Relaxed structures from a DFT study of interstitial S inside the layer in free-standing monolayer WS2 (2H) under 4% biaxial tension

They can include metastable forms and reference structures, such as a clean host or a free molecule. Learned potentials proposed many of the starting structures, and made any amorphous part.

A slab (S73W36, charge -1, net moment 3 μB), relaxed in r2SCAN+rVV10:
109
Lattice="19.7807 0 0 -9.8903 17.1306 0 0 0 19" pbc="T T F"
S -7.72 15.877 7.609
S -0.017 2.168 7.946
S -1.667 4.956 7.929
S 4.765 16.096 7.929
S 8.004 16.061 7.946
S 3.246 1.858 8.03
S 6.59 1.908 7.977
S 9.89 1.91 7.977
S 13.192 1.905 7.982
S 16.545 1.868 8.033
S 4.94 4.753 7.984
S 8.241 4.76 7.979
S 11.539 4.758 7.98
S 14.836 4.753 7.982
S 1.656 4.899 7.955
S 3.304 7.647 7.971
S 6.597 7.611 7.977
S 9.889 7.613 7.979
S 13.181 7.61 7.977
S -3.309 7.661 7.97
S 0.003 7.693 7.965
S -4.918 10.444 7.971
S 4.92 10.445 7.971
S -1.636 10.476 7.966
S 1.637 10.475 7.966
S 8.243 10.476 7.984
S 11.533 10.469 7.977
S -6.47 13.229 7.984
S 6.476 13.246 7.955
S -3.225 13.282 7.957
S -0.001 13.309 7.966
S 3.23 13.281 7.965
S 9.904 13.389 8.03
S -4.802 16.119 7.984
S -1.614 16.167 7.971
S 1.601 16.166 7.97
W 9.886 0 9.499
W 18.778 0.579 9.508
W 4.934 2.841 9.499
W 14.856 2.843 9.499
W 8.241 2.856 9.499
W 11.539 2.855 9.5
W 1.653 3.063 9.5
W -1.622 3.163 9.499
W 6.592 5.71 9.499
W 9.89 5.71 9.5
W 13.187 5.709 9.5
W -3.314 5.783 9.499
W -0.009 5.832 9.499
W 3.304 5.765 9.499
W -4.948 8.568 9.499
W -1.649 8.604 9.499
W 1.651 8.601 9.499
W 4.943 8.566 9.499
W 8.241 8.567 9.499
W 11.537 8.565 9.5
W -6.555 11.36 9.5
W -3.266 11.405 9.499
W 0 11.42 9.499
W 3.267 11.4 9.499
W 6.549 11.386 9.499
W 9.897 11.437 9.5
W -4.824 14.205 9.5
W 4.835 14.223 9.499
W 8.065 14.167 9.5
W -8.043 14.274 9.5
W -1.62 14.256 9.499
W 1.614 14.257 9.499
S -8.891 16.553 9.503
W -6.493 16.958 9.5
W 6.34 16.954 9.499
W -3.226 17.127 9.5
W 3.225 17.109 9.499
S 3.247 1.859 10.97
S 6.59 1.909 11.022
S 9.89 1.91 11.021
S 13.193 1.904 11.017
S 16.548 1.866 10.965
S 4.939 4.754 11.014
S 8.241 4.76 11.019
S 11.539 4.758 11.019
S 14.837 4.753 11.017
S 1.657 4.9 11.043
S 3.304 7.647 11.026
S 6.597 7.611 11.021
S 9.888 7.613 11.019
S 13.181 7.61 11.021
S -3.309 7.66 11.028
S 0.003 7.693 11.032
S -4.918 10.444 11.028
S 4.92 10.445 11.026
S -1.636 10.476 11.032
S 1.637 10.475 11.031
S 8.243 10.475 11.014
S 11.532 10.468 11.022
S -6.47 13.229 11.015
S 6.475 13.245 11.043
S -3.225 13.282 11.042
S 0 13.309 11.032
S 3.23 13.281 11.032
S 9.904 13.389 10.97
S -4.802 16.119 11.015
S -1.614 16.167 11.028
S 1.601 16.166 11.028
S -0.016 2.175 11.059
S -1.667 4.957 11.069
S 4.764 16.096 11.069
S 7.999 16.057 11.059
S -7.719 15.877 11.391

A slab (S73W36, charge -1, net moment 1 μB), relaxed in r2SCAN+rVV10:
109
Lattice="19.7807 0 0 -9.8903 17.1306 0 0 0 19" pbc="T T F"
S 6.605 1.887 7.847
S 9.88 1.887 7.847
S 4.945 4.76 7.846
S 8.242 4.754 7.823
S 11.539 4.76 7.846
S 3.289 7.633 7.844
S 6.592 7.615 7.822
S 9.893 7.615 7.822
S 13.196 7.632 7.845
S 4.925 10.467 7.845
S 8.242 10.466 7.845
S 11.559 10.466 7.845
S 3.317 1.881 7.923
S 13.168 1.881 7.923
S 1.638 4.795 7.918
S 14.846 4.794 7.919
S -3.289 7.616 7.905
S -0.008 7.617 7.904
S -4.933 10.475 7.865
S -1.648 10.47 7.874
S 1.637 10.475 7.865
S -6.588 13.327 7.906
S -3.295 13.323 7.875
S -0.001 13.323 7.875
S 3.292 13.327 7.906
S 6.56 13.313 7.919
S 9.924 13.313 7.919
S -4.947 16.172 7.907
S -1.648 16.164 7.866
S 1.651 16.172 7.907
S -1.648 4.769 7.99
S -8.224 16.168 7.983
S 4.929 16.169 7.984
S 0.02 1.91 8.211
S 16.466 1.909 8.213
S 8.242 16.145 8.199
W 6.603 5.716 9.345
W 9.881 5.716 9.345
W 8.242 8.554 9.345
W 4.994 2.859 9.382
W 8.242 2.857 9.357
W 11.49 2.859 9.382
W 3.323 5.755 9.381
W 13.161 5.755 9.382
W -4.953 8.585 9.391
W -1.648 8.594 9.415
W 1.657 8.585 9.39
W 4.947 8.565 9.355
W 11.537 8.565 9.356
W -6.581 11.402 9.391
W -3.29 11.423 9.394
W -0.006 11.423 9.394
W 3.284 11.402 9.39
W 6.57 11.373 9.382
W 9.914 11.373 9.382
W -4.92 14.261 9.416
W -1.648 14.268 9.394
W 1.624 14.261 9.416
W -3.276 17.127 9.391
W -0.02 17.127 9.391
W 1.804 2.956 9.484
W 14.681 2.955 9.485
W -3.297 5.765 9.478
W 0.002 5.765 9.477
W 8.242 14.086 9.482
W -8.196 14.248 9.478
W 4.9 14.248 9.478
W -6.55 17.1 9.478
W 3.253 17.1 9.478
W -1.647 3.107 9.73
W -9.675 16.989 9.726
W 6.379 16.988 9.727
S 18.133 0.94 10.546
S 6.632 1.912 10.898
S 9.852 1.912 10.898
S 4.984 4.783 10.884
S 8.242 4.768 10.867
S 11.5 4.783 10.884
S 3.324 7.644 10.898
S 6.603 7.608 10.867
S 9.881 7.608 10.867
S 13.16 7.644 10.899
S -3.317 7.69 10.948
S 0.021 7.69 10.947
S 4.932 10.43 10.899
S 8.242 10.421 10.884
S 11.552 10.43 10.899
S -4.94 10.471 10.914
S -1.648 10.49 10.926
S 1.644 10.471 10.913
S -6.539 13.265 10.946
S -3.277 13.313 10.926
S -0.019 13.313 10.926
S 3.242 13.265 10.946
S -4.87 16.16 10.946
S -1.648 16.172 10.913
S 1.574 16.16 10.947
S 3.434 1.925 10.96
S 13.05 1.925 10.961
S 1.738 4.875 10.964
S 14.747 4.875 10.964
S 6.54 13.188 10.963
S 9.944 13.189 10.963
S -1.648 4.995 11.13
S -8.038 16.058 11.131
S 4.742 16.057 11.132
S 0.397 2.141 11.177
S 16.088 2.14 11.178
S 8.242 15.708 11.176

A slab (S73W36, charge -1, net moment 3 μB), relaxed in HSE06:
109
Lattice="19.7116 0 0 -9.8558 17.0708 0 0 0 19" pbc="T T F"
S -7.697 15.824 7.629
S -1.66 4.944 7.931
S 4.745 16.036 7.931
S 3.236 1.848 8.037
S 6.57 1.901 7.979
S 9.857 1.903 7.98
S 13.147 1.898 7.985
S 16.49 1.86 8.04
S -0.018 2.165 7.953
S 4.924 4.736 7.987
S 8.214 4.743 7.981
S 11.499 4.741 7.982
S 14.785 4.736 7.985
S 1.651 4.89 7.954
S -3.297 7.635 7.971
S 3.294 7.622 7.972
S 6.575 7.584 7.979
S 9.855 7.586 7.981
S 13.136 7.583 7.98
S 0.003 7.67 7.966
S -4.899 10.407 7.973
S -1.629 10.44 7.966
S 1.632 10.438 7.967
S 4.902 10.408 7.972
S 8.216 10.438 7.987
S 11.494 10.431 7.98
S -6.439 13.182 7.985
S -3.208 13.233 7.957
S 3.215 13.233 7.966
S 6.447 13.196 7.954
S 0 13.262 7.966
S 9.873 13.344 8.037
S 7.972 16.004 7.954
S -4.779 16.056 7.985
S -1.606 16.11 7.973
S 1.596 16.108 7.971
W 9.853 -0.001 9.496
W 18.716 0.575 9.51
W 4.92 2.829 9.497
W 8.214 2.846 9.497
W 11.5 2.845 9.497
W 14.804 2.834 9.497
W 1.65 3.062 9.498
W -1.616 3.155 9.497
W 3.295 5.748 9.496
W 6.571 5.689 9.497
W 9.857 5.69 9.497
W 13.142 5.689 9.497
W -3.303 5.766 9.496
W -0.009 5.818 9.496
W -4.929 8.538 9.496
W 4.927 8.536 9.496
W 8.214 8.536 9.497
W 11.497 8.534 9.497
W -1.643 8.576 9.496
W 1.646 8.572 9.495
W -6.53 11.32 9.497
W 6.525 11.343 9.496
W -3.252 11.364 9.496
W 0.001 11.38 9.496
W 3.255 11.359 9.496
W 9.866 11.395 9.497
W 8.029 14.11 9.498
W -8.004 14.215 9.499
W -4.799 14.151 9.497
W -1.612 14.205 9.496
W 1.608 14.206 9.496
W 4.813 14.169 9.496
S -8.836 16.482 9.5
W -6.457 16.895 9.499
W 6.315 16.893 9.497
W 3.212 17.048 9.496
W -3.213 17.066 9.497
S 3.236 1.849 10.96
S 6.57 1.901 11.015
S 9.857 1.903 11.014
S 13.147 1.897 11.009
S 16.496 1.857 10.955
S 4.924 4.737 11.006
S 8.213 4.743 11.012
S 11.499 4.742 11.013
S 14.786 4.737 11.009
S 1.652 4.892 11.039
S -3.296 7.635 11.021
S 3.293 7.622 11.019
S 6.575 7.585 11.013
S 9.855 7.586 11.012
S 13.136 7.583 11.014
S 0.003 7.67 11.026
S -4.899 10.407 11.02
S -1.629 10.439 11.025
S 1.632 10.438 11.024
S 4.901 10.407 11.019
S 8.215 10.438 11.006
S 11.494 10.43 11.015
S -6.437 13.18 11.01
S -3.207 13.232 11.036
S 3.215 13.233 11.026
S 6.445 13.194 11.039
S 0.001 13.262 11.025
S 9.873 13.343 10.96
S -4.777 16.055 11.01
S -1.606 16.11 11.02
S 1.596 16.108 11.021
S -0.016 2.176 11.051
S -1.66 4.945 11.061
S 4.743 16.036 11.061
S 7.964 15.997 11.051
S -7.692 15.821 11.371

A slab (S73W36, charge -2), relaxed in r2SCAN+rVV10:
109
Lattice="19.7807 0 0 -9.8903 17.1306 0 0 0 19" pbc="T T F"
S -7.482 15.739 7.574
S -0.154 2.13 7.915
S 7.968 16.197 7.915
S 3.2 1.775 8.044
S 6.574 1.888 7.98
S 9.861 1.909 7.978
S 13.122 1.927 7.978
S 16.384 1.96 8.004
S 4.913 4.71 7.987
S 1.617 4.788 7.981
S 8.211 4.762 7.981
S 11.496 4.782 7.979
S 14.782 4.801 7.978
S -1.711 4.9 7.954
S -3.294 7.642 7.967
S 0.019 7.636 7.967
S 3.309 7.601 7.979
S 6.591 7.614 7.98
S 9.871 7.637 7.981
S 13.167 7.635 7.978
S -4.863 10.41 7.965
S -1.582 10.436 7.966
S 1.684 10.447 7.97
S 4.962 10.463 7.979
S 8.267 10.519 7.987
S 11.541 10.491 7.98
S -6.368 13.155 7.984
S -3.142 13.233 7.95
S 0.061 13.281 7.966
S 3.286 13.295 7.967
S 6.551 13.335 7.981
S 9.952 13.471 8.044
S -4.688 16.067 7.984
S -1.557 16.136 7.965
S 1.624 16.161 7.967
S 4.79 16.161 7.954
W 13.103 0.003 9.499
W 19.071 0.409 9.501
W 4.9 2.796 9.5
W 1.492 2.91 9.499
W 8.214 2.853 9.499
W 11.49 2.876 9.499
W 14.754 2.901 9.499
W -1.742 3.063 9.499
W 3.283 5.7 9.499
W 6.565 5.701 9.499
W 9.856 5.729 9.499
W 13.144 5.741 9.499
W -0.031 5.77 9.499
W 16.439 5.78 9.499
W -4.926 8.553 9.499
W -1.623 8.565 9.499
W 1.668 8.561 9.499
W 4.951 8.561 9.499
W 8.235 8.593 9.499
W 11.526 8.589 9.499
W -6.494 11.31 9.499
W -3.204 11.364 9.499
W 0.052 11.39 9.499
W 3.309 11.404 9.499
W 6.595 11.436 9.499
W 9.918 11.488 9.499
W -4.723 14.146 9.499
W -7.914 14.234 9.5
W -1.554 14.222 9.499
W 1.661 14.252 9.499
W 4.877 14.271 9.499
W 8.116 14.382 9.499
S -8.75 16.471 9.503
W -6.394 16.866 9.5
W -3.152 17.098 9.499
W 0.019 17.118 9.499
W 6.366 17.107 9.499
S 3.199 1.775 10.955
S 6.575 1.888 11.018
S 9.861 1.909 11.02
S 13.122 1.927 11.02
S 16.384 1.96 10.995
S 4.913 4.71 11.012
S 1.616 4.788 11.018
S 8.211 4.762 11.018
S 11.496 4.782 11.019
S 14.782 4.801 11.02
S -1.711 4.9 11.044
S -3.294 7.642 11.031
S 0.018 7.636 11.031
S 3.309 7.601 11.02
S 6.591 7.614 11.018
S 9.871 7.637 11.018
S 13.167 7.635 11.02
S -4.863 10.41 11.033
S -1.582 10.436 11.032
S 1.684 10.447 11.029
S 4.961 10.463 11.02
S 8.267 10.519 11.012
S 11.542 10.491 11.018
S -6.368 13.155 11.014
S -3.142 13.233 11.048
S 0.061 13.281 11.032
S 3.286 13.295 11.031
S 6.551 13.335 11.017
S 9.952 13.471 10.955
S -4.687 16.066 11.014
S -1.557 16.136 11.033
S 1.624 16.161 11.031
S 4.79 16.161 11.044
S -0.155 2.132 11.084
S 7.966 16.197 11.084
S -7.479 15.738 11.426

A slab (S73W36), relaxed in r2SCAN+rVV10:
109
Lattice="19.7807 0 0 -9.8903 17.1306 0 0 0 19" pbc="T T F"
S 8.236 16.179 7.039
S 0.005 1.903 8.905
S 3.297 1.904 8.905
S 6.594 1.904 8.9
S 9.891 1.904 8.9
S 13.188 1.903 8.905
S 16.48 1.902 8.905
S -1.648 4.755 8.902
S 1.65 4.76 8.9
S 4.946 4.758 8.9
S 8.242 4.758 8.901
S 11.539 4.758 8.9
S 14.835 4.76 8.9
S -3.297 7.613 8.897
S 0 7.614 8.897
S 3.298 7.613 8.899
S 6.595 7.613 8.9
S 9.89 7.613 8.9
S 13.187 7.613 8.899
S -4.945 10.469 8.897
S -1.648 10.469 8.897
S 1.649 10.469 8.897
S 4.945 10.467 8.9
S 8.242 10.468 8.905
S 11.54 10.467 8.9
S -6.596 13.325 8.902
S -3.296 13.324 8.897
S 0.001 13.324 8.897
S 3.3 13.326 8.902
S 6.598 13.32 8.906
S 9.887 13.32 8.906
S -8.24 16.183 8.905
S -4.943 16.179 8.9
S -1.648 16.179 8.899
S 1.647 16.179 8.9
S 4.944 16.183 8.905
S 8.241 16.178 8.971
W 0.039 0.023 10.443
W 6.595 0 10.422
W 9.89 0 10.422
W 16.445 0.023 10.444
W -1.648 2.853 10.427
W 1.647 2.862 10.426
W 4.947 2.856 10.423
W 8.242 2.855 10.422
W 11.538 2.856 10.424
W 14.837 2.861 10.427
W -3.298 5.712 10.421
W 0.002 5.712 10.421
W 3.298 5.711 10.422
W 6.594 5.71 10.422
W 9.891 5.71 10.423
W 13.187 5.711 10.422
W -4.944 8.566 10.42
W -1.648 8.565 10.419
W 1.648 8.566 10.42
W 4.946 8.564 10.422
W 8.242 8.563 10.424
W 11.539 8.564 10.422
W -6.592 11.418 10.421
W -3.296 11.42 10.419
W 0.001 11.421 10.419
W 3.296 11.418 10.421
W 6.588 11.418 10.427
W 9.897 11.418 10.427
W 8.243 14.23 10.444
W -8.243 14.276 10.427
W -4.942 14.275 10.421
W -1.648 14.274 10.42
W 1.646 14.276 10.421
W 4.948 14.277 10.427
W -6.589 17.126 10.426
W 3.293 17.126 10.427
S 3.299 1.905 11.945
S 6.595 1.903 11.945
S 9.89 1.903 11.945
S 13.185 1.905 11.946
S -1.648 4.762 11.943
S 1.65 4.765 11.946
S 4.946 4.759 11.945
S 8.242 4.758 11.944
S 11.539 4.759 11.945
S 14.835 4.765 11.946
S -3.296 7.615 11.943
S 0 7.615 11.942
S 3.296 7.614 11.943
S 6.594 7.612 11.945
S 9.891 7.612 11.945
S 13.189 7.614 11.943
S -4.943 10.468 11.942
S -1.648 10.469 11.941
S 1.647 10.468 11.942
S 4.941 10.464 11.946
S 8.242 10.466 11.946
S 11.544 10.464 11.946
S -6.59 13.322 11.943
S -3.295 13.322 11.942
S -0.001 13.323 11.942
S 3.294 13.322 11.942
S -4.939 16.177 11.946
S -1.648 16.177 11.943
S 1.643 16.177 11.946
S 8.242 16.179 11.917
S 0.006 1.922 11.96
S 16.479 1.922 11.961
S 6.581 13.31 11.96
S 9.905 13.31 11.96
S -8.223 16.174 11.96
S 4.927 16.174 11.96

A slab (S73W36), relaxed in HSE06:
109
Lattice="19.7116 0 0 -9.8558 17.0708 0 0 0 19" pbc="T T F"
S 8.214 16.124 7.039
S 0.006 1.897 8.916
S 3.286 1.897 8.917
S 6.571 1.897 8.913
S 9.856 1.897 8.913
S 13.14 1.897 8.916
S 16.421 1.898 8.915
S -1.642 4.739 8.914
S 1.644 4.744 8.912
S 4.929 4.742 8.913
S 8.214 4.742 8.914
S 11.498 4.742 8.913
S 14.783 4.744 8.912
S -3.285 7.587 8.91
S 0 7.587 8.91
S 3.286 7.586 8.912
S 6.572 7.587 8.913
S 9.856 7.586 8.913
S 13.141 7.587 8.912
S -4.928 10.432 8.91
S -1.642 10.432 8.91
S 1.643 10.432 8.909
S 4.927 10.43 8.911
S 8.214 10.432 8.917
S 11.5 10.43 8.912
S -6.573 13.279 8.915
S -3.285 13.277 8.91
S 0 13.277 8.91
S 3.287 13.278 8.913
S 6.573 13.272 8.914
S 9.855 13.272 8.916
S -8.209 16.127 8.917
S -4.925 16.122 8.912
S -1.642 16.123 8.912
S 1.64 16.122 8.912
S 4.924 16.127 8.915
S 8.213 16.123 8.974
W 0.037 0.021 10.447
W 6.572 0 10.43
W 9.855 0 10.43
W 16.389 0.022 10.445
W -1.643 2.842 10.433
W 4.93 2.846 10.431
W 8.213 2.845 10.43
W 11.497 2.846 10.431
W 1.641 2.851 10.433
W 14.785 2.851 10.433
W -3.286 5.692 10.428
W 0.002 5.692 10.429
W 3.286 5.691 10.43
W 6.571 5.69 10.43
W 9.856 5.69 10.431
W 13.141 5.691 10.429
W -4.927 8.536 10.428
W -1.642 8.535 10.427
W 1.642 8.536 10.427
W 4.928 8.534 10.429
W 8.214 8.534 10.431
W 11.499 8.534 10.43
W -6.569 11.378 10.429
W -3.285 11.381 10.427
W 0 11.38 10.427
W 3.284 11.378 10.428
W 6.565 11.379 10.432
W 9.863 11.379 10.434
W -8.215 14.227 10.434
W -4.925 14.226 10.429
W -1.643 14.225 10.428
W 1.64 14.226 10.428
W 4.93 14.227 10.432
W 8.213 14.183 10.445
W -6.565 17.067 10.433
W 3.28 17.066 10.433
S 3.288 1.898 11.948
S 6.572 1.897 11.948
S 9.855 1.896 11.948
S 13.14 1.897 11.948
S -1.642 4.744 11.945
S 1.644 4.748 11.949
S 4.929 4.743 11.948
S 8.213 4.742 11.948
S 11.499 4.743 11.948
S 14.783 4.748 11.948
S -3.284 7.588 11.945
S 0 7.588 11.945
S 3.285 7.588 11.946
S 6.57 7.586 11.948
S 9.857 7.586 11.948
S 13.143 7.587 11.946
S -4.926 10.432 11.946
S -1.642 10.432 11.944
S 1.642 10.432 11.945
S 4.924 10.429 11.948
S 8.213 10.431 11.948
S 11.504 10.428 11.949
S -6.568 13.276 11.946
S -3.284 13.276 11.946
S -0.001 13.276 11.945
S 3.283 13.276 11.944
S -4.922 16.12 11.949
S -1.642 16.121 11.946
S 1.637 16.12 11.948
S 8.213 16.122 11.916
S 0.005 1.913 11.961
S 16.421 1.913 11.96
S 6.559 13.265 11.958
S 9.867 13.265 11.961
S -8.195 16.119 11.961
S 4.911 16.118 11.959

A slab (S73W36, charge +2), relaxed in HSE06:
109
Lattice="19.7116 0 0 -9.8558 17.0708 0 0 0 19" pbc="T T F"
S -1.642 4.92 7.912
S -8.058 16.033 7.912
S 4.774 16.033 7.912
S 3.337 1.897 7.984
S 6.589 1.899 7.979
S 9.838 1.899 7.979
S 13.09 1.897 7.984
S 0.115 1.963 7.978
S 16.312 1.963 7.978
S 8.213 4.747 7.981
S 1.669 4.786 7.984
S 4.944 4.751 7.984
S 11.483 4.751 7.984
S 14.758 4.787 7.984
S -3.298 7.638 7.98
S 0.013 7.638 7.98
S 3.297 7.601 7.979
S 6.576 7.584 7.981
S 9.851 7.584 7.981
S 13.13 7.601 7.979
S -4.922 10.435 7.979
S -1.642 10.447 7.978
S 1.637 10.435 7.979
S 4.921 10.415 7.979
S 8.213 10.414 7.984
S 11.506 10.415 7.979
S -6.532 13.24 7.98
S 3.247 13.24 7.98
S 6.545 13.232 7.984
S 9.882 13.233 7.984
S -3.272 13.27 7.978
S -0.012 13.27 7.978
S 8.213 15.99 7.978
S -4.877 16.108 7.98
S -1.642 16.116 7.979
S 1.592 16.108 7.98
W 6.595 0.001 9.503
W 9.832 0.001 9.503
S 18.069 0.948 9.497
W 4.96 2.848 9.502
W 11.467 2.848 9.502
W 1.731 2.896 9.5
W 8.213 2.852 9.503
W 14.696 2.896 9.5
W -1.642 3.175 9.499
W 3.304 5.716 9.502
W 6.579 5.695 9.503
W 9.848 5.695 9.503
W 13.123 5.716 9.502
W -3.285 5.757 9.501
W 0 5.757 9.501
W 4.934 8.532 9.503
W 8.213 8.526 9.503
W 11.493 8.532 9.503
W -4.94 8.555 9.503
W -1.642 8.568 9.503
W 1.656 8.555 9.503
W -6.559 11.359 9.503
W -3.281 11.383 9.504
W -0.004 11.383 9.504
W 3.275 11.359 9.503
W 6.558 11.351 9.502
W 9.869 11.351 9.502
W 8.213 14.124 9.5
W -8.155 14.192 9.501
W -4.899 14.209 9.503
W -1.642 14.221 9.504
W 1.614 14.209 9.503
W 4.871 14.192 9.501
W -9.569 16.905 9.499
W 6.285 16.906 9.499
W -6.513 17.037 9.501
W 3.228 17.037 9.501
S 3.335 1.897 11.018
S 6.588 1.899 11.026
S 9.839 1.899 11.026
S 13.092 1.897 11.018
S 0.113 1.962 11.02
S 16.314 1.962 11.02
S 8.214 4.747 11.025
S 1.668 4.785 11.018
S 4.943 4.75 11.021
S 11.484 4.75 11.021
S 14.759 4.785 11.018
S -3.298 7.637 11.024
S 0.013 7.636 11.024
S 3.297 7.6 11.026
S 6.576 7.584 11.025
S 9.852 7.584 11.025
S 13.13 7.6 11.026
S -4.923 10.435 11.028
S -1.642 10.446 11.029
S 1.638 10.435 11.028
S 4.922 10.416 11.026
S 8.213 10.415 11.021
S 11.505 10.416 11.026
S -6.534 13.241 11.024
S 3.249 13.241 11.024
S 6.546 13.234 11.018
S 9.881 13.234 11.018
S -3.273 13.27 11.029
S -0.012 13.27 11.029
S 8.213 15.992 11.02
S -4.878 16.109 11.024
S -1.642 16.117 11.028
S 1.594 16.109 11.024
S -1.642 4.918 11.088
S -8.06 16.034 11.088
S 4.775 16.034 11.088

A slab (S73W36, charge +1, net moment 1 μB), relaxed in HSE06:
109
Lattice="19.7116 0 0 -9.8558 17.0708 0 0 0 19" pbc="T T F"
S 3.323 1.888 7.942
S 6.586 1.893 7.9
S 9.841 1.893 7.9
S 13.104 1.888 7.942
S 4.937 4.747 7.907
S 8.213 4.745 7.894
S 11.49 4.747 7.907
S -1.642 4.849 7.92
S 1.654 4.778 7.942
S 14.773 4.778 7.942
S -3.29 7.619 7.921
S 0.005 7.619 7.921
S 3.29 7.601 7.9
S 6.573 7.585 7.894
S 9.854 7.586 7.894
S 13.137 7.602 7.9
S -4.92 10.436 7.902
S -1.642 10.442 7.903
S 1.636 10.436 7.902
S 4.918 10.421 7.9
S 8.214 10.422 7.907
S 11.509 10.421 7.9
S 6.545 13.249 7.942
S 9.882 13.249 7.942
S -6.545 13.257 7.921
S -3.276 13.272 7.903
S -0.008 13.272 7.903
S 3.26 13.257 7.921
S -8.12 16.069 7.921
S -4.897 16.111 7.921
S -1.642 16.114 7.902
S 1.613 16.111 7.921
S 4.836 16.069 7.92
S 0.069 1.937 8.075
S 16.358 1.937 8.075
S 8.213 16.043 8.075
W 4.969 2.847 9.431
W 8.213 2.85 9.418
W 11.458 2.848 9.431
W 3.308 5.724 9.431
W 6.58 5.695 9.416
W 9.847 5.695 9.416
W 13.119 5.725 9.431
W 4.932 8.533 9.418
W 8.214 8.525 9.416
W 11.495 8.533 9.418
W -4.938 8.557 9.428
W -1.642 8.57 9.436
W 1.654 8.557 9.428
W 6.552 11.344 9.431
W 9.875 11.344 9.431
W -6.557 11.361 9.428
W -3.28 11.384 9.426
W -0.005 11.384 9.426
W 3.272 11.36 9.428
W -4.898 14.208 9.436
W -1.642 14.219 9.426
W 1.613 14.208 9.436
W -3.261 17.069 9.428
W -0.024 17.069 9.428
W 1.758 2.912 9.482
W 14.669 2.912 9.482
W -3.284 5.758 9.468
W -0.001 5.758 9.468
W 8.213 14.092 9.482
W -8.153 14.193 9.468
W 4.869 14.193 9.468
W -6.512 17.036 9.468
W 3.228 17.036 9.468
W -1.643 3.154 9.578
W -9.588 16.916 9.578
W 6.303 16.916 9.578
S 18.069 0.948 9.982
S 6.599 1.899 10.947
S 9.828 1.899 10.947
S 8.213 4.748 10.936
S 4.954 4.757 10.942
S 11.473 4.757 10.941
S 3.302 7.611 10.947
S 6.577 7.584 10.936
S 9.85 7.584 10.936
S 13.126 7.611 10.947
S -4.92 10.436 10.95
S 1.636 10.436 10.95
S 4.916 10.406 10.947
S 8.214 10.403 10.942
S 11.511 10.407 10.947
S -1.642 16.114 10.95
S 3.38 1.9 10.974
S 13.046 1.901 10.974
S 1.694 4.822 10.975
S 14.733 4.822 10.974
S -3.301 7.655 10.963
S 0.016 7.655 10.964
S -1.642 10.452 10.953
S -6.519 13.23 10.964
S 3.234 13.229 10.964
S 6.527 13.193 10.975
S 9.9 13.193 10.974
S -3.268 13.267 10.953
S -0.017 13.267 10.953
S -4.861 16.102 10.964
S 1.576 16.102 10.964
S 16.161 2.05 11.106
S 0.265 2.05 11.106
S -1.643 4.964 11.085
S 8.213 15.816 11.106
S -8.02 16.011 11.085
S 4.736 16.011 11.084

A slab (S73W36, charge +1, net moment 1 μB), relaxed in HSE06:
109
Lattice="19.7116 0 0 -9.8558 17.0708 0 0 0 19" pbc="T T F"
S 0.269 2.051 7.887
S 16.158 2.051 7.887
S -1.642 4.967 7.913
S 8.213 15.813 7.888
S -8.018 16.01 7.913
S 4.733 16.009 7.913
S 3.383 1.901 8.026
S 13.044 1.901 8.026
S 1.695 4.824 8.026
S 14.732 4.824 8.026
S -3.301 7.658 8.041
S 0.016 7.658 8.041
S -6.517 13.228 8.041
S 3.232 13.228 8.041
S 6.525 13.191 8.026
S 9.901 13.191 8.026
S -4.858 16.101 8.041
S 1.574 16.101 8.041
S 6.6 1.898 8.059
S 9.826 1.898 8.059
S 8.213 4.748 8.071
S 4.955 4.757 8.064
S 11.472 4.757 8.064
S 3.302 7.612 8.059
S 6.577 7.584 8.071
S 9.85 7.584 8.071
S 13.125 7.612 8.059
S -4.92 10.437 8.057
S 1.635 10.437 8.057
S 4.915 10.406 8.059
S 8.213 10.401 8.064
S 11.512 10.406 8.059
S -1.642 10.453 8.054
S -3.267 13.267 8.054
S -0.018 13.267 8.054
S -1.642 16.113 8.057
S 18.069 0.948 9.008
W -1.642 3.154 9.415
W -9.588 16.916 9.415
W 6.303 16.916 9.415
W 1.758 2.912 9.515
W 14.669 2.912 9.515
W -3.284 5.758 9.532
W -0.001 5.758 9.532
W 8.213 14.092 9.515
W -8.154 14.193 9.532
W 4.869 14.193 9.532
W -6.512 17.036 9.532
W 3.228 17.036 9.532
W 4.969 2.848 9.573
W 8.213 2.85 9.589
W 11.458 2.847 9.573
W 3.308 5.725 9.573
W 6.58 5.695 9.591
W 9.847 5.695 9.591
W 13.119 5.724 9.573
W 4.932 8.533 9.589
W 8.213 8.525 9.591
W 11.495 8.533 9.589
W -4.938 8.557 9.578
W -1.642 8.569 9.569
W 1.653 8.557 9.578
W 6.552 11.344 9.573
W 9.874 11.344 9.573
W -6.557 11.361 9.578
W -3.28 11.384 9.582
W -0.005 11.384 9.582
W 3.272 11.361 9.578
W -4.898 14.209 9.569
W -1.642 14.219 9.582
W 1.613 14.209 9.569
W -3.261 17.069 9.578
W -0.024 17.069 9.578
S 0.067 1.935 10.917
S 16.361 1.935 10.917
S 8.214 16.045 10.917
S 3.32 1.888 11.059
S 6.584 1.893 11.106
S 9.843 1.893 11.106
S 13.107 1.888 11.059
S 4.936 4.746 11.098
S 8.214 4.744 11.113
S 11.491 4.746 11.098
S -1.642 4.845 11.077
S 1.653 4.776 11.059
S 14.774 4.776 11.059
S -3.289 7.616 11.083
S 0.005 7.616 11.083
S 3.289 7.6 11.106
S 6.573 7.586 11.113
S 9.854 7.586 11.113
S 13.138 7.6 11.106
S -4.921 10.436 11.105
S -1.642 10.441 11.103
S 1.636 10.436 11.105
S 4.918 10.422 11.106
S 8.213 10.423 11.098
S 11.509 10.422 11.106
S -6.547 13.259 11.083
S -3.277 13.273 11.103
S -0.007 13.273 11.103
S 3.263 13.259 11.083
S 6.546 13.252 11.059
S 9.881 13.252 11.059
S -8.123 16.071 11.077
S -4.9 16.112 11.083
S -1.642 16.114 11.105
S 1.616 16.112 11.083
S 4.838 16.071 11.077
